Relaxed structures: Pmn21 Cu2CdSiS4(110) on Pn-3m Cu2O(111)

1 cell of Cu2CdSiS4(110) on 2 of Cu2O(111), with [001] along [10-1]; the film is strained by +4.6% and −3.7% in the plane and −0.9% along its normal. The learned potential PET-MAD placed the film on the substrate, for up to three pairs of terminations. DFT then relaxed up to 6 Å on each side of the interface, with the rest of the substrate held and the rest of the film rigid, and the same atoms of each slab alone.

The interface (10 Cd, 92 Cu, 36 O, 40 S and 10 Si atoms), relaxed in r2SCAN+rVV10:
188
Lattice="5.996 0 0 0 10.3853 0 0 0 60.48" pbc="T T F"
O 2.999 1.243 7.706
O 0.001 6.436 7.706
Cu 1.519 0.443 8.36
Cu 4.487 0.474 8.377
Cu 2.973 2.923 8.372
Cu 4.517 5.636 8.36
Cu 1.489 5.667 8.377
Cu 5.971 8.116 8.372
Cu 0.066 2.376 8.589
Cu 3.064 7.569 8.589
O 2.997 4.707 8.863
O 5.995 9.9 8.863
O 5.98 3.453 10.152
O 2.982 8.646 10.152
Cu 3.002 4.97 10.701
Cu 5.988 5.177 10.73
Cu 0.004 10.162 10.701
Cu 2.99 10.37 10.73
Cu 1.473 2.617 10.824
Cu 4.5 2.603 10.817
Cu 1.502 7.796 10.817
Cu 4.471 7.809 10.824
O 2.985 1.713 11.338
O 5.983 6.906 11.338
O 0 0 12.536
O 2.998 5.193 12.536
Cu 0 1.731 13.148
Cu 2.998 1.731 13.148
Cu 1.499 4.327 13.148
Cu 4.497 4.327 13.148
Cu 0 6.923 13.148
Cu 2.998 6.923 13.148
Cu 1.499 9.52 13.148
Cu 4.497 9.52 13.148
O 0 3.462 13.76
O 2.998 8.654 13.76
O 2.998 1.731 14.984
O 0 6.923 14.984
Cu 1.499 0.865 15.596
Cu 4.497 0.865 15.596
Cu 0 3.462 15.596
Cu 2.998 3.462 15.596
Cu 1.499 6.058 15.596
Cu 4.497 6.058 15.596
Cu 0 8.654 15.596
Cu 2.998 8.654 15.596
O 0 0 16.208
O 2.998 5.193 16.208
O 0 3.462 17.432
O 2.998 8.654 17.432
Cu 0 0 18.044
Cu 2.998 0 18.044
Cu 1.499 2.596 18.044
Cu 4.497 2.596 18.044
Cu 0 5.193 18.044
Cu 2.998 5.193 18.044
Cu 1.499 7.789 18.044
Cu 4.497 7.789 18.044
O 2.998 1.731 18.655
O 0 6.923 18.655
O 0 0 19.879
O 2.998 5.193 19.879
Cu 0 1.731 20.491
Cu 2.998 1.731 20.491
Cu 1.499 4.327 20.491
Cu 4.497 4.327 20.491
Cu 0 6.923 20.491
Cu 2.998 6.923 20.491
Cu 1.499 9.52 20.491
Cu 4.497 9.52 20.491
O 0 3.462 21.103
O 2.998 8.654 21.103
O 2.998 1.731 22.327
O 0 6.923 22.327
Cu 1.499 0.865 22.939
Cu 4.497 0.865 22.939
Cu 0 3.462 22.939
Cu 2.998 3.462 22.939
Cu 1.499 6.058 22.939
Cu 4.497 6.058 22.939
Cu 0 8.654 22.939
Cu 2.998 8.654 22.939
O 0 0.001 23.534
O 2.998 5.192 23.54
O 0.001 3.418 24.754
O 3.002 8.691 24.764
Cu 1.521 2.543 25.35
Cu 0.002 5.196 25.292
Cu 3.003 0.012 25.448
Cu 4.481 2.537 25.361
Cu 2.982 5.293 25.371
Cu 1.506 7.818 25.375
Cu 4.502 7.819 25.367
Cu 5.995 10.315 25.364
O 0.003 6.935 25.947
O 2.997 1.722 26.106
O 2.99 5.331 27.216
O 0.012 10.215 27.195
Cu 1.435 4.3 27.397
Cu 4.539 4.284 27.368
Cu 0.049 1.61 27.569
Cu 3.029 7.12 27.733
Cu 5.868 6.623 27.783
Cu 4.484 9.435 27.849
Cu 1.58 9.491 27.792
Cu 2.855 2.079 27.954
O 5.991 3.348 28.05
O 3.001 8.727 28.617
S 5.954 5.79 29.759
S 3.202 3.012 29.888
Cd 2.495 5.453 29.859
Cu 5.421 3.528 30.015
Cu 2.342 9.144 30.6
S 0.091 9.142 30.694
Si 5.438 7.246 31.255
S 3.305 7.241 31.382
S 0.274 2.276 31.647
Si 2.392 2.328 31.785
S 3.14 0.356 32.037
Cu 5.404 0.246 32.277
Cu 2.421 6.008 33.07
S 0.179 6.397 33.079
S 2.946 3.778 33.292
Cd 5.484 3.95 33.403
Cd 2.45 9.864 34.35
S 5.912 9.974 34.432
S 3.144 7.431 34.765
Cu 5.396 7.719 34.764
Cu 2.404 3.167 35.461
S 0.154 2.988 35.699
Si 5.404 0.994 35.987
S 3.283 1.147 36.09
S 0.291 6.609 36.553
Si 2.41 6.767 36.658
S 3.157 4.772 36.947
Cu 5.404 4.599 37.192
Cu 2.395 0.038 37.88
S 0.143 0.327 37.879
S 2.921 8.196 38.185
Cd 5.45 8.275 38.266
Cd 2.45 3.816 39.226
S 5.918 3.896 39.314
S 3.144 1.38 39.617
Cu 5.396 1.668 39.616
Cu 2.404 7.501 40.313
S 0.154 7.323 40.551
Si 5.404 5.329 40.839
S 3.283 5.482 40.942
S 0.291 0.558 41.405
Si 2.41 0.716 41.51
S 3.157 9.107 41.799
Cu 5.404 8.933 42.043
Cu 2.395 4.372 42.732
S 0.143 4.662 42.731
S 2.921 2.145 43.037
Cd 5.45 2.224 43.118
Cd 2.45 8.15 44.078
S 5.918 8.23 44.166
S 3.144 5.714 44.469
Cu 5.396 6.002 44.468
Cu 2.404 1.45 45.165
S 0.154 1.272 45.403
Si 5.404 9.663 45.69
S 3.283 9.816 45.794
S 0.291 4.893 46.257
Si 2.41 5.05 46.362
S 3.157 3.056 46.651
Cu 5.404 2.882 46.895
Cu 2.395 8.707 47.584
S 0.143 8.996 47.583
S 2.934 6.48 47.886
Cd 5.461 6.573 47.946
Cd 2.492 2.053 48.917
S 5.936 2.148 48.992
S 3.131 9.989 49.344
Cu 5.404 10.321 49.366
Cu 2.568 5.913 50.079
S 0.277 5.534 50.162
Si 5.449 3.597 50.536
S 3.327 3.786 50.64
Cu 5.102 7.167 51.044
S 0.249 9.115 51.134
Si 2.389 9.266 51.25
S 3.046 7.34 51.768
Cu 2.298 2.26 51.879
Cd 5.175 0.731 52.172
S 0.208 2.965 52.419
S 2.817 0.293 52.807

The strained slab of Pmn21 Cu2CdSiS4(110) alone (10 Cd, 20 Cu, 40 S and 10 Si atoms), relaxed in r2SCAN+rVV10:
80
Lattice="5.996 0 0 0 10.3853 0 0 0 38.4" pbc="T T F"
S 5.818 5.741 7.555
S 3.191 3.071 7.941
Cd 2.167 5.298 8.218
Cu 5.287 3.764 8.472
S 0.045 9.072 8.635
Si 5.392 7.136 9.13
S 3.251 7.288 9.245
Cu 2.119 9.22 9.316
S 0.316 2.249 9.716
Si 2.443 2.436 9.826
S 3.257 0.495 10.197
Cu 5.545 0.15 10.296
Cu 2.388 6.101 11.015
S 0.122 6.407 11.034
S 2.922 3.876 11.376
Cd 5.471 3.955 11.454
Cd 2.451 9.848 12.41
S 5.922 9.944 12.482
S 3.136 7.419 12.79
Cu 5.389 7.707 12.788
Cu 2.397 3.155 13.485
S 0.147 2.977 13.724
Si 5.397 0.983 14.011
S 3.276 1.136 14.115
S 0.284 6.598 14.577
Si 2.403 6.755 14.682
S 3.149 4.761 14.972
Cu 5.396 4.587 15.216
Cu 2.388 0.026 15.905
S 0.136 0.316 15.903
S 2.914 8.185 16.209
Cd 5.443 8.263 16.29
Cd 2.443 3.804 17.251
S 5.911 3.884 17.339
S 3.136 1.368 17.642
Cu 5.389 1.656 17.64
Cu 2.397 7.49 18.337
S 0.147 7.311 18.576
Si 5.397 5.317 18.863
S 3.276 5.47 18.966
S 0.284 0.547 19.429
Si 2.403 0.704 19.535
S 3.149 9.095 19.824
Cu 5.396 8.922 20.068
Cu 2.388 4.361 20.757
S 0.136 4.65 20.755
S 2.914 2.134 21.061
Cd 5.443 2.212 21.142
Cd 2.443 8.139 22.103
S 5.911 8.219 22.191
S 3.136 5.703 22.493
Cu 5.389 5.991 22.492
Cu 2.397 1.439 23.189
S 0.147 1.26 23.427
Si 5.397 9.652 23.715
S 3.276 9.805 23.819
S 0.284 4.881 24.281
Si 2.403 5.039 24.386
S 3.149 3.045 24.675
Cu 5.396 2.871 24.92
Cu 2.388 8.695 25.609
S 0.136 8.985 25.607
S 2.926 6.469 25.91
Cd 5.454 6.562 25.971
Cd 2.485 2.042 26.941
S 5.929 2.137 27.017
S 3.123 9.977 27.369
Cu 5.397 10.309 27.39
Cu 2.561 5.901 28.104
S 0.27 5.522 28.187
Si 5.441 3.585 28.561
S 3.32 3.775 28.665
Cu 5.095 7.156 29.069
S 0.242 9.104 29.158
Si 2.382 9.254 29.274
S 3.039 7.328 29.793
Cu 2.291 2.249 29.903
Cd 5.167 0.719 30.196
S 0.201 2.954 30.444
S 2.809 0.282 30.831
